Relaxed structures from a DFT study of Mg on Al's site at the threading edge (a-type) dislocation in AlN (P63mc)

They can include metastable forms and reference structures, such as a clean host or a free molecule. Learned potentials proposed many of the starting structures, and made any amorphous part.

The defect in the dipole's cell (Al339MgN340, net moment 1 μB), relaxed in r2SCAN:
680
Lattice="26.4386 0 -0.0002 1.6211 26.9622 -0.0001 0 0 9.9566" pbc="T T T"
Al 20.252 21.942 0.023
N 8.981 9.063 1.821
N 22.192 16.208 1.848
N 20.941 19.083 1.788
N 23.452 19.069 1.79
N 18.917 0.206 1.9
N 22.187 0.178 1.899
N 25.489 0.273 1.898
N 2.372 0.425 1.897
N 15.612 0.355 1.901
N 12.293 0.545 1.901
N 5.697 0.59 1.899
N 8.994 0.652 1.901
N 20.567 2.832 1.895
N 23.808 2.844 1.895
N 0.644 2.944 1.896
N 17.321 2.905 1.897
N 3.96 3.105 1.898
N 14.028 3.066 1.899
N 7.322 3.304 1.901
N 10.676 3.284 1.902
N 19.005 5.521 1.893
N 22.188 5.485 1.891
N 25.381 5.53 1.892
N 15.8 5.636 1.898
N 2.169 5.656 1.897
N 12.524 5.847 1.906
N 5.464 5.872 1.906
N 8.984 6.248 1.932
N 20.658 8.186 1.883
N 23.725 8.186 1.883
N 17.612 8.283 1.884
N 26.779 8.285 1.883
N 3.336 8.477 1.879
N 14.625 8.466 1.881
N 11.752 8.741 1.858
N 6.206 8.764 1.856
N 19.209 10.948 1.876
N 22.191 10.875 1.874
N 25.177 10.943 1.874
N 1.682 11.139 1.877
N 16.27 11.141 1.879
N 4.585 11.388 1.871
N 13.369 11.379 1.873
N 7.484 11.629 1.857
N 10.477 11.624 1.858
N 20.717 13.593 1.865
N 23.666 13.585 1.863
N 17.808 13.812 1.876
N 26.579 13.798 1.873
N 3.049 14.044 1.875
N 14.9 14.047 1.878
N 5.981 14.249 1.87
N 11.974 14.247 1.872
N 8.979 14.317 1.869
N 25.05 16.427 1.863
N 19.335 16.454 1.869
N 1.502 16.703 1.875
N 16.442 16.719 1.879
N 4.455 16.892 1.875
N 13.493 16.899 1.878
N 7.462 16.99 1.876
N 10.49 16.992 1.877
N 26.247 19.347 1.869
N 18.123 19.373 1.877
N 2.817 19.52 1.878
N 15.119 19.541 1.883
N 5.884 19.633 1.882
N 12.062 19.645 1.883
N 8.975 19.677 1.883
N 20.243 21.912 1.875
N 24.087 21.888 1.869
N 27.348 22.048 1.895
N 16.999 22.092 1.9
N 4.16 22.21 1.891
N 13.771 22.248 1.894
N 7.375 22.305 1.89
N 10.572 22.319 1.891
N 22.166 24.454 1.906
N 18.817 24.617 1.906
N 25.52 24.569 1.902
N 2.407 24.722 1.896
N 15.503 24.798 1.899
N 5.708 24.876 1.895
N 12.228 24.931 1.897
N 8.975 24.958 1.895
Mg 22.181 20.805 2.333
Al 18.933 2.013 2.475
Al 22.187 1.983 2.474
Al 25.463 2.068 2.475
Al 2.331 2.218 2.476
Al 15.647 2.157 2.476
Al 5.668 2.395 2.476
Al 12.322 2.353 2.477
Al 8.996 2.469 2.476
Al 20.588 4.628 2.477
Al 23.792 4.64 2.477
Al 0.581 4.735 2.478
Al 17.379 4.703 2.478
Al 3.855 4.894 2.48
Al 14.126 4.86 2.481
Al 7.221 5.1 2.497
Al 10.784 5.076 2.502
Al 19.104 7.316 2.481
Al 22.191 7.279 2.479
Al 25.284 7.324 2.48
Al 1.911 7.446 2.482
Al 16.049 7.43 2.483
Al 4.903 7.637 2.484
Al 13.06 7.617 2.485
Al 7.719 7.941 2.492
Al 10.23 7.922 2.49
Al 20.68 9.974 2.479
Al 23.703 9.974 2.478
Al 17.683 10.077 2.48
Al 26.706 10.078 2.479
Al 3.217 10.274 2.477
Al 14.739 10.266 2.478
Al 6.115 10.538 2.474
Al 11.84 10.522 2.474
Al 8.979 10.763 2.472
Al 22.19 12.648 2.476
Al 19.207 12.729 2.478
Al 25.177 12.722 2.476
Al 1.667 12.934 2.475
Al 16.284 12.938 2.477
Al 4.576 13.176 2.474
Al 13.376 13.17 2.475
Al 7.496 13.38 2.477
Al 10.46 13.376 2.477
Al 20.702 15.348 2.475
Al 23.677 15.338 2.473
Al 17.811 15.602 2.477
Al 26.575 15.583 2.474
Al 3.036 15.838 2.474
Al 14.911 15.843 2.477
Al 5.983 16.024 2.476
Al 11.968 16.024 2.478
Al 8.977 16.089 2.477
Al 22.19 17.916 2.488
Al 19.44 18.222 2.476
Al 24.943 18.187 2.472
Al 1.383 18.495 2.471
Al 16.554 18.513 2.476
Al 4.384 18.677 2.474
Al 13.559 18.685 2.476
Al 7.44 18.771 2.475
Al 10.51 18.774 2.475
Al 18.593 21.143 2.466
Al 25.742 21.114 2.452
Al 2.583 21.298 2.468
Al 15.338 21.323 2.473
Al 5.793 21.417 2.471
Al 12.149 21.431 2.473
Al 8.976 21.463 2.473
Al 23.884 23.641 2.458
Al 20.449 23.669 2.466
Al 27.221 23.837 2.467
Al 17.117 23.887 2.471
Al 4.091 23.997 2.471
Al 13.835 24.041 2.474
Al 7.357 24.095 2.473
Al 10.594 24.112 2.474
Al 22.169 26.283 2.47
Al 18.858 26.415 2.476
Al 25.478 26.362 2.474
Al 2.362 26.514 2.473
Al 15.539 26.599 2.474
Al 5.684 26.671 2.473
Al 12.245 26.735 2.474
Al 8.976 26.759 2.473
N 7.689 7.848 4.343
N 10.263 7.834 4.344
N 8.978 10.732 4.33
N 20.692 15.338 4.348
N 23.684 15.329 4.346
N 22.186 17.91 4.323
N 19.438 18.235 4.348
N 24.947 18.199 4.34
N 18.931 2.034 4.386
N 22.189 2.005 4.385
N 25.463 2.091 4.385
N 2.332 2.247 4.386
N 15.645 2.178 4.389
N 5.672 2.422 4.391
N 12.317 2.379 4.392
N 8.995 2.492 4.392
N 20.59 4.642 4.381
N 17.382 4.716 4.383
N 23.792 4.656 4.38
N 0.577 4.753 4.382
N 3.85 4.915 4.387
N 14.13 4.878 4.388
N 7.234 5.13 4.394
N 10.764 5.11 4.394
N 19.109 7.314 4.372
N 22.191 7.281 4.372
N 25.279 7.325 4.371
N 1.896 7.438 4.37
N 16.063 7.42 4.371
N 4.871 7.611 4.363
N 13.092 7.59 4.365
N 20.678 9.967 4.367
N 23.705 9.967 4.366
N 17.678 10.062 4.368
N 26.711 10.066 4.366
N 14.734 10.245 4.368
N 3.222 10.255 4.366
N 6.119 10.509 4.354
N 11.836 10.492 4.356
N 22.189 12.64 4.36
N 19.196 12.714 4.362
N 25.187 12.709 4.36
N 1.68 12.915 4.364
N 16.271 12.919 4.367
N 13.362 13.147 4.364
N 4.59 13.154 4.362
N 7.503 13.36 4.353
N 10.452 13.356 4.354
N 17.805 15.589 4.364
N 26.581 15.571 4.359
N 3.046 15.818 4.365
N 14.902 15.823 4.368
N 5.991 16.01 4.363
N 11.96 16.009 4.364
N 8.977 16.077 4.362
N 1.387 18.482 4.361
N 16.551 18.499 4.367
N 4.386 18.671 4.369
N 13.558 18.678 4.372
N 7.441 18.769 4.371
N 10.509 18.771 4.371
N 18.624 21.125 4.407
N 25.715 21.091 4.4
N 2.569 21.304 4.386
N 15.354 21.327 4.389
N 5.789 21.428 4.38
N 12.156 21.439 4.382
N 8.977 21.473 4.379
N 20.479 23.684 4.396
N 23.848 23.661 4.392
N 17.122 23.906 4.389
N 27.215 23.86 4.385
N 4.091 24.021 4.384
N 7.359 24.116 4.383
N 10.595 24.129 4.384
N 13.836 24.059 4.386
N 22.167 26.312 4.389
N 18.86 26.43 4.393
N 25.474 26.379 4.39
N 2.364 26.543 4.386
N 15.536 26.623 4.39
N 5.687 26.7 4.387
N 8.978 26.783 4.387
N 12.243 26.757 4.388
N 22.181 20.731 4.644
Al 5.449 5.879 4.939
Al 12.537 5.852 4.941
Al 8.979 6.303 4.862
Al 8.98 9.003 4.942
Al 18.915 0.23 4.963
Al 22.189 0.202 4.963
Al 25.487 0.294 4.963
Al 15.612 0.375 4.964
Al 2.372 0.454 4.963
Al 5.698 0.614 4.961
Al 12.291 0.568 4.962
Al 8.994 0.672 4.96
Al 20.568 2.85 4.963
Al 17.321 2.925 4.962
Al 23.809 2.865 4.962
Al 0.642 2.966 4.962
Al 3.958 3.131 4.959
Al 14.029 3.087 4.96
Al 7.322 3.329 4.953
Al 10.675 3.31 4.954
Al 19.01 5.53 4.962
Al 22.189 5.496 4.962
Al 25.377 5.542 4.961
Al 15.811 5.644 4.958
Al 2.157 5.667 4.957
Al 20.659 8.184 4.966
Al 23.725 8.185 4.965
Al 17.615 8.275 4.966
Al 26.776 8.28 4.965
Al 14.631 8.448 4.966
Al 3.329 8.462 4.965
Al 6.21 8.727 4.956
Al 11.748 8.705 4.956
Al 19.202 10.937 4.968
Al 22.191 10.869 4.967
Al 25.184 10.933 4.967
Al 1.691 11.121 4.965
Al 16.261 11.122 4.966
Al 4.597 11.364 4.963
Al 13.357 11.354 4.964
Al 7.494 11.6 4.961
Al 10.465 11.594 4.961
Al 20.709 13.583 4.969
Al 23.673 13.576 4.968
Al 17.795 13.795 4.966
Al 26.592 13.782 4.964
Al 3.064 14.021 4.964
Al 14.885 14.023 4.966
Al 5.994 14.228 4.964
Al 11.96 14.226 4.965
Al 8.978 14.301 4.963
Al 22.191 16.198 4.963
Al 19.335 16.446 4.967
Al 25.051 16.42 4.964
Al 1.511 16.684 4.965
Al 16.432 16.698 4.968
Al 4.462 16.878 4.967
Al 13.485 16.883 4.969
Al 7.465 16.981 4.966
Al 10.487 16.982 4.967
Al 23.443 19.049 4.997
Al 20.953 19.076 5.009
Al 26.261 19.328 4.966
Al 18.113 19.354 4.972
Al 2.816 19.513 4.968
Al 15.121 19.532 4.971
Al 5.883 19.633 4.967
Al 12.063 19.643 4.969
Al 8.975 19.678 4.967
Al 20.386 21.893 5.027
Al 23.939 21.867 5.01
Al 17.026 22.111 4.973
Al 27.32 22.07 4.968
Al 4.153 22.227 4.966
Al 7.374 22.319 4.965
Al 10.574 22.332 4.966
Al 13.778 22.261 4.968
Al 22.168 24.493 4.962
Al 18.83 24.618 4.967
Al 25.503 24.57 4.964
Al 2.403 24.747 4.964
Al 15.506 24.818 4.965
Al 5.708 24.899 4.964
Al 8.976 24.977 4.963
Al 12.228 24.95 4.964
N 11.752 8.741 6.836
N 6.206 8.764 6.834
N 8.981 9.062 6.8
N 4.585 11.387 6.849
N 7.484 11.629 6.836
N 10.477 11.623 6.836
N 20.717 13.602 6.845
N 23.667 13.594 6.843
N 5.981 14.248 6.849
N 8.979 14.317 6.847
N 22.192 16.215 6.814
N 25.052 16.442 6.841
N 19.334 16.469 6.847
N 23.493 19.094 6.842
N 26.304 19.345 6.843
N 18.917 0.206 6.878
N 22.187 0.178 6.877
N 25.485 0.266 6.876
N 2.37 0.424 6.875
N 15.615 0.35 6.878
N 12.294 0.544 6.879
N 5.696 0.59 6.877
N 8.994 0.652 6.879
N 20.568 2.831 6.873
N 23.808 2.844 6.873
N 0.643 2.942 6.874
N 17.321 2.905 6.875
N 3.959 3.105 6.876
N 14.029 3.065 6.878
N 7.322 3.304 6.88
N 10.676 3.283 6.88
N 19.005 5.521 6.871
N 22.189 5.485 6.869
N 25.38 5.53 6.871
N 15.801 5.636 6.876
N 2.168 5.655 6.876
N 12.525 5.846 6.884
N 5.464 5.872 6.884
N 8.984 6.248 6.91
N 20.658 8.187 6.861
N 23.725 8.187 6.861
N 17.613 8.284 6.862
N 26.779 8.286 6.861
N 3.335 8.477 6.858
N 14.625 8.466 6.86
N 22.192 10.879 6.852
N 25.177 10.946 6.853
N 19.209 10.951 6.854
N 1.681 11.139 6.855
N 16.271 11.142 6.857
N 13.369 11.378 6.851
N 17.808 13.816 6.855
N 26.579 13.801 6.851
N 3.05 14.043 6.853
N 14.899 14.046 6.856
N 11.973 14.247 6.85
N 1.509 16.703 6.854
N 16.436 16.72 6.858
N 4.458 16.892 6.854
N 13.491 16.899 6.857
N 7.464 16.99 6.854
N 10.489 16.992 6.855
N 20.908 19.12 6.859
N 18.075 19.372 6.851
N 2.836 19.52 6.856
N 15.103 19.542 6.86
N 5.889 19.634 6.859
N 12.057 19.646 6.861
N 8.975 19.677 6.86
N 23.972 21.839 6.901
N 20.355 21.868 6.91
N 17.013 22.094 6.878
N 27.335 22.051 6.872
N 4.159 22.211 6.869
N 13.773 22.249 6.872
N 7.375 22.305 6.868
N 10.572 22.32 6.869
N 22.166 24.466 6.881
N 25.503 24.546 6.878
N 18.83 24.598 6.881
N 2.403 24.72 6.874
N 15.507 24.796 6.878
N 5.707 24.876 6.873
N 12.229 24.931 6.875
N 8.975 24.958 6.874
Al 22.235 20.652 7.3
Al 22.193 17.943 7.423
Al 24.972 18.223 7.439
Al 19.418 18.257 7.445
Al 18.606 21.122 7.422
Al 25.742 21.085 7.422
Al 2.58 21.295 7.442
Al 15.343 21.321 7.445
Al 5.793 21.417 7.449
Al 23.853 23.638 7.447
Al 20.472 23.664 7.445
Al 27.216 23.834 7.448
Al 17.123 23.885 7.449
Al 4.09 23.997 7.449
Al 18.862 26.406 7.449
Al 25.472 26.351 7.45
Al 18.933 2.013 7.453
Al 22.188 1.983 7.453
Al 25.461 2.064 7.453
Al 2.33 2.217 7.454
Al 15.648 2.154 7.454
Al 5.668 2.394 7.454
Al 12.323 2.353 7.455
Al 8.996 2.469 7.454
Al 20.589 4.628 7.455
Al 23.792 4.64 7.455
Al 0.58 4.734 7.456
Al 17.379 4.703 7.456
Al 3.854 4.894 7.458
Al 14.127 4.859 7.459
Al 7.221 5.099 7.476
Al 10.785 5.076 7.48
Al 19.104 7.316 7.459
Al 22.191 7.279 7.457
Al 25.283 7.324 7.458
Al 1.911 7.446 7.461
Al 16.049 7.43 7.461
Al 4.903 7.636 7.462
Al 13.061 7.617 7.463
Al 7.719 7.941 7.47
Al 10.23 7.922 7.468
Al 20.681 9.976 7.457
Al 23.703 9.976 7.456
Al 17.684 10.078 7.458
Al 26.706 10.079 7.457
Al 3.217 10.275 7.455
Al 14.739 10.267 7.457
Al 6.115 10.538 7.452
Al 11.84 10.521 7.452
Al 8.979 10.762 7.45
Al 19.208 12.733 7.455
Al 22.19 12.655 7.453
Al 25.176 12.726 7.454
Al 1.667 12.935 7.453
Al 16.285 12.94 7.455
Al 4.577 13.175 7.453
Al 13.376 13.169 7.454
Al 7.496 13.38 7.455
Al 10.46 13.376 7.455
Al 20.704 15.364 7.453
Al 23.676 15.354 7.451
Al 17.813 15.609 7.454
Al 26.574 15.59 7.451
Al 3.04 15.836 7.453
Al 14.909 15.842 7.455
Al 5.985 16.023 7.455
Al 11.966 16.023 7.456
Al 8.977 16.088 7.455
Al 1.404 18.498 7.451
Al 16.537 18.517 7.456
Al 4.393 18.677 7.452
Al 13.551 18.686 7.455
Al 7.443 18.771 7.453
Al 10.508 18.774 7.454
Al 12.15 21.431 7.451
Al 8.976 21.463 7.451
Al 13.836 24.04 7.451
Al 7.357 24.096 7.451
Al 10.594 24.112 7.452
Al 22.168 26.287 7.451
Al 2.36 26.512 7.451
Al 15.541 26.598 7.452
Al 5.684 26.671 7.451
Al 12.245 26.734 7.452
Al 8.976 26.759 7.452
N 25.279 7.324 9.35
N 1.896 7.438 9.348
N 16.063 7.42 9.349
N 4.871 7.611 9.342
N 13.091 7.591 9.343
N 7.689 7.848 9.322
N 10.263 7.834 9.322
N 20.678 9.966 9.345
N 23.705 9.967 9.344
N 17.677 10.062 9.346
N 26.712 10.065 9.344
N 14.734 10.245 9.346
N 3.222 10.255 9.344
N 6.119 10.509 9.333
N 11.836 10.492 9.335
N 8.978 10.732 9.308
N 22.189 12.638 9.337
N 19.194 12.712 9.34
N 25.189 12.706 9.338
N 1.681 12.914 9.343
N 16.271 12.918 9.345
N 13.362 13.147 9.343
N 4.59 13.154 9.341
N 7.503 13.36 9.331
N 10.452 13.356 9.332
N 20.691 15.333 9.329
N 23.686 15.323 9.326
N 17.804 15.587 9.342
N 26.584 15.568 9.337
N 3.048 15.817 9.344
N 14.9 15.822 9.347
N 5.992 16.009 9.341
N 11.96 16.009 9.343
N 8.977 16.077 9.341
N 22.192 17.874 9.27
N 19.418 18.229 9.322
N 24.972 18.189 9.313
N 1.396 18.482 9.348
N 4.39 18.671 9.35
N 7.442 18.769 9.35
N 18.931 2.035 9.365
N 22.189 2.005 9.364
N 25.464 2.091 9.362
N 2.332 2.247 9.364
N 15.644 2.18 9.366
N 5.672 2.422 9.369
N 12.316 2.38 9.37
N 8.995 2.492 9.37
N 20.59 4.642 9.359
N 17.382 4.717 9.361
N 23.792 4.655 9.358
N 0.577 4.753 9.36
N 3.85 4.915 9.365
N 14.129 4.879 9.366
N 7.234 5.13 9.373
N 10.764 5.111 9.373
N 19.108 7.314 9.351
N 22.191 7.281 9.35
N 16.545 18.5 9.353
N 13.555 18.678 9.352
N 10.509 18.771 9.35
N 22.27 20.673 9.369
N 18.592 21.123 9.359
N 25.741 21.086 9.354
N 2.574 21.305 9.36
N 15.346 21.327 9.363
N 5.79 21.428 9.358
N 12.153 21.439 9.359
N 8.976 21.473 9.357
N 20.463 23.708 9.368
N 23.851 23.672 9.366
N 17.118 23.909 9.369
N 27.216 23.86 9.365
N 4.092 24.022 9.362
N 7.359 24.116 9.361
N 10.594 24.13 9.362
N 13.834 24.06 9.364
N 22.167 26.311 9.371
N 18.856 26.438 9.366
N 25.475 26.381 9.365
N 2.364 26.543 9.364
N 15.534 26.625 9.368
N 5.688 26.7 9.365
N 8.977 26.783 9.365
N 12.242 26.758 9.366
Al 8.979 6.303 9.84
Al 18.915 0.231 9.942
Al 22.189 0.202 9.941
Al 25.487 0.296 9.941
Al 15.61 0.38 9.942
Al 2.372 0.454 9.941
Al 5.698 0.615 9.939
Al 12.29 0.569 9.94
Al 8.993 0.673 9.939
Al 20.568 2.85 9.941
Al 17.321 2.925 9.941
Al 23.809 2.865 9.941
Al 0.643 2.967 9.94
Al 3.958 3.131 9.938
Al 14.028 3.089 9.938
Al 7.322 3.329 9.932
Al 10.675 3.31 9.932
Al 19.01 5.53 9.94
Al 22.189 5.495 9.941
Al 25.377 5.542 9.939
Al 15.811 5.644 9.936
Al 2.158 5.667 9.935
Al 5.449 5.879 9.917
Al 12.536 5.853 9.919
Al 20.659 8.184 9.944
Al 23.725 8.185 9.943
Al 17.615 8.275 9.944
Al 26.776 8.28 9.943
Al 14.631 8.448 9.944
Al 3.329 8.461 9.943
Al 6.21 8.727 9.934
Al 11.748 8.705 9.935
Al 8.98 9.003 9.92
Al 19.202 10.936 9.945
Al 22.191 10.867 9.945
Al 25.184 10.932 9.944
Al 1.692 11.12 9.943
Al 16.261 11.121 9.944
Al 4.597 11.364 9.941
Al 13.356 11.354 9.942
Al 7.494 11.599 9.939
Al 10.465 11.594 9.94
Al 20.709 13.58 9.944
Al 23.674 13.572 9.943
Al 17.795 13.794 9.943
Al 26.592 13.78 9.941
Al 3.065 14.021 9.942
Al 14.885 14.023 9.944
Al 5.994 14.228 9.943
Al 11.96 14.226 9.944
Al 8.978 14.301 9.942
Al 22.192 16.191 9.942
Al 19.335 16.445 9.94
Al 25.052 16.419 9.936
Al 1.512 16.683 9.942
Al 16.432 16.697 9.945
Al 4.463 16.877 9.945
Al 13.485 16.883 9.947
Al 7.465 16.981 9.945
Al 10.487 16.982 9.945
Al 23.443 19.043 9.883
Al 20.965 19.062 9.886
Al 26.263 19.328 9.937
Al 18.111 19.352 9.946
Al 2.82 19.515 9.946
Al 15.117 19.534 9.949
Al 5.884 19.634 9.946
Al 12.062 19.644 9.947
Al 8.975 19.679 9.946
Al 17.007 22.113 9.949
Al 27.328 22.069 9.944
Al 4.155 22.228 9.943
Al 7.375 22.319 9.943
Al 10.573 22.332 9.944
Al 13.774 22.262 9.945
Al 22.168 24.489 9.945
Al 18.818 24.637 9.949
Al 25.506 24.576 9.946
Al 2.404 24.749 9.942
Al 15.502 24.821 9.944
Al 5.708 24.9 9.942
Al 8.976 24.978 9.942
Al 12.227 24.951 9.942
Al 23.996 21.869 9.954
